Relaxed structures: amorphous Sn11Ge6Sb6Te77

A learned potential made each cell by melting and quenching, and DFT then relaxed it at 0 K.

A cell of the glass, with its volume free (6 Ge, 6 Sb, 11 Sn and 77 Te atoms), relaxed in r2SCAN+rVV10:
100
Lattice="15.2024 0 0 0 15.2024 0 0 0 15.2024" pbc="T T T"
Te 4.131 11.454 0.073
Sn 10.47 9.875 0.161
Te 0.696 8.958 0.349
Te 0.109 13.054 0.415
Sb 6.167 15.152 0.761
Te 7.77 3.769 0.885
Sn 14.229 4.226 0.938
Ge 5.199 9.168 0.989
Te 10.84 6.637 1.208
Sb 2.392 6.737 1.232
Ge 1.781 11.152 1.263
Sb 11.33 14.154 1.374
Te 0.843 1.869 1.456
Te 13.06 11.851 1.698
Te 7.638 12.912 1.713
Te 7.658 9.714 1.945
Te 8.096 1.384 2.254
Te 4.231 4.337 2.257
Te 4.045 14.898 2.597
Te 12.093 3.04 2.751
Te 8.098 7.009 2.802
Te 0.12 5.895 3.029
Te 13.786 0.903 3.205
Te 3.881 8.437 3.153
Te 10.157 11.049 3.672
Sn 1.816 3.47 3.881
Te 2.416 11.116 3.871
Te 14.415 9.617 3.972
Te 0.835 13.463 4.257
Te 5.118 12.788 4.351
Sn 11.553 8.574 4.609
Te 5.25 5.468 4.766
Te 3.85 1.503 5.303
Te 7.062 3.411 5.258
Te 11.732 13.692 5.282
Te 6.399 10.117 5.371
Te 9.979 4.771 5.537
Te 8.725 7.479 5.465
Te 7.385 14.182 5.531
Te 14.938 1.746 5.669
Te 12.733 5.566 5.72
Sn 13.893 11.916 5.731
Te 10.379 1.761 5.913
Te 2.498 7.376 6.295
Sn 8.821 11.633 6.267
Te 15.103 8.509 6.55
Te 1.337 4.88 6.705
Sn 1.809 14.845 6.862
Te 12.14 9.832 7.181
Sb 12.79 0.1 7.377
Te 3.572 3.301 7.466
Te 6.143 6.85 7.877
Te 6.919 3.742 7.98
Te 5.417 9.705 7.961
Sn 6.127 15.037 8.101
Te 3.979 12.86 8.163
Te 14.717 13.197 8.221
Ge 12.46 5.778 8.287
Te 9.072 1.555 8.39
Te 1.43 1.842 8.938
Te 13.122 3.395 9.079
Te 9.069 8.09 9.22
Te 10.056 5.504 9.317
Te 10.688 14.478 9.274
Te 13.578 7.844 9.506
Te 0.933 10.383 9.678
Sn 7.931 10.918 10.316
Te 11.372 11.463 10.266
Te 2.2 8.014 10.396
Te 7.565 13.836 10.515
Te 6.185 6.292 10.619
Te 14.813 0.235 10.734
Te 3.735 5.014 10.808
Ge 3.933 12.467 10.761
Te 4.431 2.325 11.067
Te 0.065 6.284 11.177
Te 5.178 10.221 11.322
Sb 11.018 8.862 11.457
Sb 8.29 2.964 11.777
Te 12.899 3.809 11.825
Ge 11.291 5.978 11.845
Te 1.523 12.184 11.815
Sn 11.967 0.214 12.007
Te 5.148 14.355 12.143
Te 12.183 12.561 12.72
Te 0.964 1.386 12.844
Te 8.666 9.534 12.986
Te 8.998 5.43 13.113
Sn 2.858 9.44 13.22
Te 9.629 1.228 13.45
Te 5.993 2.825 13.385
Te 12.978 9.318 13.602
Te 2.568 14.539 13.811
Te 1.239 5.146 13.982
Te 12.962 6.491 14.446
Te 4.758 7.325 14.391
Te 9.569 12.798 14.76
Te 13.145 0.251 14.855
Te 2.939 3.152 14.993
Ge 10.312 4.068 15.15

A cell of the glass, with its volume free (6 Ge, 6 Sb, 11 Sn and 77 Te atoms), relaxed in r2SCAN+rVV10:
100
Lattice="15.2627 0 0 0 15.2627 0 0 0 15.2627" pbc="T T T"
Te 8.156 9.445 0.106
Te 6.316 12.53 0.054
Te 15.122 5.119 0.439
Te 6.123 7.005 0.577
Sb 0.387 9.065 0.67
Te 2.255 12.973 1.252
Sb 5.696 15.065 1.332
Te 10.283 6.076 1.44
Te 4.19 8.82 1.821
Te 13.124 9.491 1.935
Te 6.388 3.02 1.96
Sb 2.532 5.686 2.007
Te 10.789 2.117 2.452
Te 1.671 10.548 2.718
Sn 13.33 6.572 2.79
Te 0.06 15.213 2.82
Te 2.138 2.965 2.906
Sn 10.068 8.669 2.917
Te 8.075 14.584 2.912
Sb 7.154 5.985 2.979
Te 13.047 13.731 3.096
Ge 8.377 1.909 3.36
Te 13.2 3.205 4.039
Te 0.886 6.968 3.957
Te 7.313 8.669 4.056
Te 4.612 5.869 4.301
Te 10.556 11.398 4.431
Te 4.419 12.334 4.413
Sn 4.769 2.92 4.455
Sn 13.467 11.132 4.544
Te 4.241 15.176 4.791
Sn 0.589 4.083 5.142
Te 11.375 7.413 5.223
Te 9.6 5.084 5.461
Te 6.924 11.864 5.536
Te 7.813 2.631 5.823
Sn 7.004 14.869 5.852
Sb 12.685 15.078 5.876
Te 1.112 12.707 6.03
Te 10.163 13.759 6.033
Te 14.385 8.901 6.211
Sn 11.834 3.761 6.442
Te 3.614 9.33 6.586
Te 0.504 1.444 6.726
Te 7.046 7.908 6.738
Te 2.786 4.799 6.994
Ge 1.203 10.276 7.014
Te 13.732 12.695 7.279
Te 13.832 5.416 7.604
Sn 9.761 8.848 7.662
Te 11.31 1.538 8.016
Ge 3.155 7.233 8.064
Te 3.473 13.534 8.253
Te 6.907 11.598 8.407
Te 2.291 0.736 8.863
Te 6.142 14.275 8.949
Te 11.182 12.56 9.108
Te 9.98 6.284 9.242
Sn 14.523 3.002 9.328
Te 5.433 6.591 9.307
Te 5.196 2.133 9.46
Te 12.388 9.661 9.514
Te 0.978 10.306 9.633
Te 1.089 7.505 9.726
Te 1.982 4.177 9.757
Sn 12.687 6.788 9.976
Te 15.166 14.061 10.217
Te 7.722 2.877 10.332
Te 8.396 8.578 10.575
Te 8.831 0.337 10.774
Te 4.133 10.395 11.021
Te 11.107 3.378 11.3
Te 12.875 12.839 11.396
Ge 10.67 9.603 11.52
Sb 11.937 0.48 11.619
Te 6.878 10.968 11.604
Te 3.896 1.11 11.796
Te 13.588 4.787 11.921
Te 14.837 0.944 11.985
Te 4.596 6.969 11.952
Te 3.331 12.759 12.226
Te 9.869 11.997 12.435
Te 2.266 3.423 12.669
Te 7.349 14.275 12.885
Te 4.821 4.514 13.095
Te 8.27 5.697 13.084
Te 0.79 6.178 13.312
Te 11.823 8.14 13.342
Te 9.914 3.608 13.805
Te 0.11 10.928 13.849
Te 11.436 0.435 14.413
Te 3.61 9.335 14.397
Te 7.121 1.226 14.608
Ge 9.636 7.398 14.569
Te 2.749 0.243 14.728
Ge 3.832 11.946 14.652
Te 13.63 12.896 14.674
Te 13.464 2.383 15.025
Te 10.189 11.448 15.114
Sn 15.221 0.044 15.156

A cell of the glass, with its volume free (6 Ge, 6 Sb, 11 Sn and 77 Te atoms), relaxed in r2SCAN+rVV10:
100
Lattice="15.1657 0 0 0 15.1657 0 0 0 15.1657" pbc="T T T"
Te 3.959 9.537 0.01
Te 10.134 11.35 0
Te 9.783 1.224 0.109
Te 1.318 11.516 0.128
Te 13.983 2.833 0.165
Te 7.001 13.17 0.238
Te 1.93 1.42 0.279
Te 0.374 7.103 0.27
Ge 13.869 12.051 0.523
Te 5.874 2.693 0.938
Sn 3.346 6.914 1.178
Te 13.557 14.342 1.659
Te 2.677 13.238 1.941
Te 6.349 6.822 2.016
Te 8.686 10.131 2.049
Te 12.806 10.248 2.025
Sn 0.341 9.358 2.228
Te 10.462 4.732 2.563
Te 7.31 0.976 2.681
Te 14.793 5.274 2.802
Te 2.599 4.581 3.077
Te 5.532 4.32 3.309
Te 11.233 2.109 3.391
Te 5.55 12.18 3.525
Te 0.129 1.44 3.886
Te 3.035 8.754 3.851
Te 5.255 14.876 4.07
Te 5.822 8.619 4.177
Te 8.316 12.094 4.176
Te 0.187 11.979 4.283
Te 14.703 7.487 4.543
Te 10.037 8.045 4.496
Te 11.647 14.271 4.464
Te 9.023 5.465 4.984
Sn 13.338 3.333 5.083
Sb 2.425 1.924 5.473
Sn 2.301 6.473 5.594
Sn 14.353 14.44 5.778
Te 2.184 11.708 6.125
Te 9.908 2.948 6.15
Te 11.713 10.073 6.321
Te 5.337 5.97 6.433
Sb 8.655 9.826 6.712
Te 7.885 13.949 6.799
Sb 15.032 10.102 6.947
Te 10.45 15.064 6.93
Te 5.471 1.887 7.025
Te 5.594 10.114 7.199
Te 1.968 14.789 7.159
Te 13.313 1.524 7.522
Te 1.658 3.887 7.492
Te 13.427 6 7.576
Te 13.226 12.205 7.793
Ge 4.356 4.014 7.936
Te 2.115 7.987 8.202
Te 8.745 7.394 8.385
Sb 4.885 7.79 8.602
Te 8.909 3.954 8.687
Te 9.006 11.971 8.821
Sn 11.507 8.378 8.878
Te 5.168 13.581 9.112
Sn 0.648 1.385 9.213
Sb 12.195 3.973 9.471
Te 14.259 9.512 9.744
Sn 5.739 1.355 9.908
Ge 14.354 6.864 9.893
Te 8.7 1.461 9.975
Sn 6.335 11.076 10.079
Te 1.22 12.247 10.221
Te 4.963 4.272 10.404
Te 14.385 14.377 10.557
Te 1.242 5.476 10.743
Te 3.374 10.175 10.812
Te 10.194 10.191 10.949
Ge 3.314 13.652 10.951
Te 3.025 1.103 11.197
Te 14.523 3.39 11.21
Te 12.095 6.313 11.277
Te 11.811 1.589 11.517
Sn 9.015 7.539 11.5
Te 9.004 13.884 11.767
Te 6.178 7.818 12.04
Te 8.392 4.175 12.313
Te 4.163 11.996 12.853
Sn 7.966 11.445 13.081
Te 5.96 1.338 13.19
Te 0.618 8.915 13.173
Te 12.909 12.009 13.22
Te 0.553 15.161 13.191
Ge 10.443 2.895 13.339
Te 13.03 9.216 13.281
Ge 8.006 15.044 13.832
Te 1.867 3.827 13.993
Sb 13.052 0.344 14.233
Te 4.323 5.027 14.275
Te 9.671 7.751 14.585
Te 6.642 8.891 14.592
Te 11.87 4.606 14.788
Te 8.25 5.353 14.813
Te 4.359 14.459 15.091

A cell of the glass, with its volume free (6 Ge, 6 Sb, 11 Sn and 77 Te atoms), relaxed in r2SCAN+rVV10:
100
Lattice="15.2074 0 0 0 15.2074 0 0 0 15.2074" pbc="T T T"
Te 10.678 7.193 0.047
Te 3.795 11.798 0.226
Te 9.717 2.546 0.339
Sn 14.789 12.81 0.376
Te 12.835 15.115 0.443
Sb 8.112 6.1 0.451
Te 2.243 0.367 0.56
Te 10.351 13.45 0.792
Te 14.868 2.722 0.908
Te 8.219 11.1 1.031
Te 12.844 4.73 1.103
Te 1.479 5.012 1.237
Sb 5.669 9.513 1.323
Te 1.445 10.104 1.307
Te 3.259 7.65 1.748
Te 6.585 14.504 1.939
Te 3.873 1.981 2.642
Ge 4.389 12.938 2.717
Te 14.541 6.371 2.785
Te 7.481 7.587 2.835
Te 10.627 9.168 2.787
Te 12.327 12.105 3.047
Sn 5.11 5.916 3.286
Te 6.87 3.616 3.394
Te 12.542 14.978 3.354
Te 11.231 2.971 3.658
Sn 2.502 4.26 3.941
Te 5.679 10.882 3.948
Te 1.75 12.449 3.892
Te 9.293 4.984 4.037
Te 11.969 7.059 4.231
Te 7.54 0.604 4.255
Te 0.738 0.211 4.404
Te 14.446 10.855 4.598
Te 8.887 13.41 4.631
Te 15.165 2.984 4.793
Sn 3.215 9.44 4.797
Ge 3.337 0.764 4.904
Te 10.111 10.359 5.331
Te 0.727 7.496 5.807
Te 4.682 13.901 5.784
Te 4.975 7.265 5.859
Te 10.19 1.946 6.108
Te 11.074 14.573 6.17
Te 7.984 8.964 6.454
Te 3.986 2.66 6.589
Te 12.246 8.254 6.813
Sn 1.942 12.989 6.884
Te 13.921 6.053 7.276
Te 14.406 11.488 7.3
Sb 1.006 2.003 7.377
Te 7.94 12.257 7.382
Te 2.858 6.173 7.487
Te 3.439 10.533 7.542
Te 7.143 4.612 7.686
Sn 9.442 6.649 7.791
Te 13.52 0.922 8.118
Sb 5.159 0.178 8.305
Sn 0.921 9.25 8.398
Te 8.048 14.865 8.391
Te 0.81 4.213 9.14
Sn 5.88 8.576 9.256
Te 11.569 4.645 9.46
Te 5.035 5.422 9.467
Te 2.347 0.192 9.674
Sn 8.841 3.314 9.745
Ge 14.835 14.484 9.969
Te 7.053 11.251 10.063
Sn 3.228 2.949 10.221
Te 4.869 13.032 10.207
Ge 12.722 2.326 10.298
Te 12.682 8.823 10.324
Te 12.228 12.977 10.354
Te 8.582 7.682 10.48
Te 0.969 11.542 10.545
Te 6.026 1.837 10.827
Te 10.567 0.883 11.081
Te 14.928 7.381 11.095
Ge 13.753 11.064 11.208
Sn 7.277 14.398 11.387
Te 4.177 9.174 11.528
Te 3.006 6.694 11.765
Te 8.14 5.2 11.863
Te 14.605 1.111 12.074
Sb 11.254 5.905 12.629
Ge 12.279 14.599 12.569
Te 2.324 3.392 12.894
Te 8.017 2.106 13.301
Te 14.036 6.028 13.445
Te 10.558 12.47 13.392
Te 1.071 14.133 13.422
Sb 4.146 0.562 13.605
Te 4.542 4.943 13.589
Te 8.476 10.036 13.642
Te 11.726 3.311 13.803
Te 13.387 10.714 13.872
Te 6.567 7.91 14.001
Te 0.721 9.305 13.955
Te 5.878 13.503 14.127
Te 5.828 2.442 15.025

A cell of the glass, with its volume free (6 Ge, 6 Sb, 11 Sn and 77 Te atoms), relaxed in r2SCAN+rVV10:
100
Lattice="15.2274 0 0 0 15.2274 0 0 0 15.2274" pbc="T T T"
Te 3.623 9.006 0.04
Ge 4.323 11.518 0.023
Ge 14.26 12.586 0.145
Te 11.611 12.637 0.165
Sn 14.177 8.564 0.3
Ge 10.895 4.296 0.5
Te 11.569 9.851 0.591
Te 6.738 5.962 0.937
Te 12.33 0.661 1.116
Te 7.822 9.796 1.215
Sb 6.704 15.089 1.312
Te 3.853 0.106 1.401
Te 13.044 5.339 1.455
Te 5.021 4.086 2.083
Sb 5.254 8.073 2.268
Te 3.59 12.541 2.294
Te 9.374 3.741 2.628
Te 1.09 8.776 2.635
Te 0.622 2.992 2.674
Te 3.082 6.029 2.69
Te 14.972 12.32 2.661
Te 0.392 0.094 2.828
Sn 10.424 1.029 3.319
Te 9.71 7.778 3.446
Te 8.615 11.69 3.4
Sn 11.577 10.144 3.636
Te 6.916 1.088 3.9
Te 12.358 13.19 3.925
Sn 11.517 5.291 4.084
Te 3.208 10.008 4.152
Te 14.231 8.574 4.481
Sn 2.873 0.154 4.569
Te 2.967 2.997 4.778
Te 12.574 2.221 4.887
Te 5.572 14.31 5.207
Te 9.851 13.871 5.3
Te 6.91 4.29 5.367
Te 6.024 6.891 5.442
Te 7.067 10.555 5.38
Te 14.838 5.848 5.677
Sn 14.082 14.751 5.878
Sb 8.604 8.159 6.052
Te 15.045 11.881 6.297
Te 2.287 6.466 6.558
Te 11.357 10.027 6.797
Te 5.013 2.936 6.854
Te 10.149 5.251 6.868
Te 2.577 9.1 6.896
Te 1.533 0.418 7.261
Te 3.924 12.351 7.445
Te 8.953 1.583 7.494
Sb 11.626 2.598 7.559
Te 14.991 3.606 7.625
Sb 12.363 6.912 7.748
Te 9.924 12.244 7.739
Ge 1.508 13.094 7.805
Te 7.091 13.557 8.414
Te 12.503 14.995 8.383
Te 6.621 9.397 8.815
Sb 13.471 11.489 8.86
Te 4.571 14.709 9.055
Te 2.953 3.612 9.283
Te 14.62 8.882 9.335
Te 6.974 5.126 9.487
Te 13.669 5.049 9.569
Te 10.498 7.429 9.866
Sn 14.85 0.501 10.001
Sn 9.232 10.353 10.078
Te 0.581 12.873 10.248
Sn 8.815 1.62 10.291
Ge 5.919 7.443 10.344
Te 2.525 9.888 10.331
Ge 5.141 3.734 10.729
Te 3.323 7.273 10.964
Te 6.094 1.298 11.134
Te 7.658 12.945 11.063
Te 10.556 3.581 11.256
Sn 12.579 8.681 11.294
Te 4.778 11.173 11.384
Te 1.479 3.061 11.635
Te 11.886 11.336 11.601
Te 9.912 14.557 11.556
Te 3.017 0.886 12.429
Te 8.473 5.283 12.382
Te 0.557 6.44 12.431
Te 13.252 14.92 12.377
Te 9.073 9.325 12.764
Te 4.555 4.927 12.948
Te 6.726 7.805 12.863
Te 3.43 12.813 13.173
Te 13.095 6.743 13.346
Te 0.017 10.702 13.905
Te 11.252 2.129 14.225
Te 15.21 14.826 14.318
Te 9.954 6.432 14.507
Sn 4.265 2.552 14.635
Te 6.859 11.738 14.729
Te 7.176 2.043 14.867
Te 1.747 6.127 15.052
Te 1.182 3.344 15.174

A cell of the glass, with its volume free (6 Ge, 6 Sb, 11 Sn and 77 Te atoms), relaxed in r2SCAN+rVV10:
100
Lattice="15.2121 0 0 0 15.2121 0 0 0 15.2121" pbc="T T T"
Te 0.535 3.519 0.025
Te 11.194 2.801 0.091
Sb 5.67 7.908 0.568
Te 13.135 14.545 0.589
Te 9.688 9.451 0.895
Te 14.185 8.069 1.061
Te 3.766 11.923 1.159
Te 3.979 1.567 1.283
Te 3.626 5.32 1.534
Ge 8.65 5.599 1.536
Te 6.097 15.085 1.665
Te 0.52 14.355 1.794
Sn 0.896 11.368 2.007
Te 11.198 5.929 2.134
Te 10.163 12.718 2.083
Te 7.575 3.334 2.303
Te 1.567 8.514 2.251
Te 4.602 9.619 2.589
Sb 12.494 1.194 2.687
Te 7.664 11.713 2.734
Te 0.275 2.941 3.058
Te 7.428 7.357 3.068
Sn 11.859 9.023 3.286
Te 1.572 5.547 3.407
Te 9.971 0.029 3.529
Te 13.487 11.522 3.707
Sn 5.576 5.086 3.783
Sb 5.574 14.06 4.258
Te 2.809 14.634 4.329
Te 2.557 11.837 4.498
Te 14.051 14.855 4.707
Te 10.241 5.559 4.818
Te 3.825 2.693 4.906
Sn 8.891 2.942 4.904
Te 12.55 3.861 5.346
Te 13.745 7.825 5.299
Ge 8.092 11.203 5.306
Te 3.875 6.871 5.549
Te 6.082 1.235 5.747
Te 9.997 9.496 5.662
Te 15.06 2.099 5.883
Sn 11.207 13.612 5.886
Ge 14.064 10.311 5.983
Te 7.031 4.621 6.491
Te 6.33 7.734 6.615
Te 5.886 10.506 6.558
Te 0.778 4.947 6.732
Te 8.31 13.433 6.657
Te 1.232 11.029 6.925
Sb 3.444 4.362 7.349
Sn 1.671 14.63 7.339
Te 11.664 0.503 7.94
Te 12.194 10.888 7.868
Te 8.967 1.388 7.978
Te 12.163 4.313 8.104
Te 11.932 7.173 8.228
Te 2.34 1.919 8.93
Sb 8.942 4.106 8.906
Te 3.669 13.218 9.068
Te 14.433 14.442 9.097
Te 0.129 6.764 9.167
Te 8.134 10.944 9.199
Sn 5.097 0.779 9.324
Ge 13.898 11.95 9.691
Te 7.955 8.1 9.767
Te 2.77 6.441 10.111
Te 0.89 10.536 10.067
Te 6.419 3.701 10.299
Sn 15.004 3.757 10.414
Te 4.49 10.105 10.517
Te 10.466 7.47 10.634
Te 7.953 14.963 10.559
Te 10.259 11.634 10.702
Sn 1.944 14.607 11.015
Sn 11.4 0.357 11.335
Te 10.322 3.263 11.419
Te 14.626 8.558 11.375
Ge 7.966 2.157 11.725
Te 2.269 4.454 12.035
Te 5.392 7.897 11.959
Te 13.355 12.93 12.143
Te 4.369 0.637 12.249
Te 14.078 1.396 12.267
Te 13.268 5.398 12.492
Te 6.301 13.858 12.724
Te 1.716 12.356 13.048
Sb 4.323 11.213 13.268
Te 9.478 12.552 13.274
Sn 0.627 6.248 13.848
Te 3.327 8.515 13.924
Ge 13.448 3.22 14.002
Te 12.049 11.314 14.016
Te 10.398 0.222 14.182
Te 7.374 2.027 14.234
Te 5.983 4.43 14.182
Te 8.41 5.949 14.17
Te 7.385 9.862 14.479
Te 11.124 7.59 14.568
Te 14.95 10.248 14.661
Te 2.493 14.727 14.977
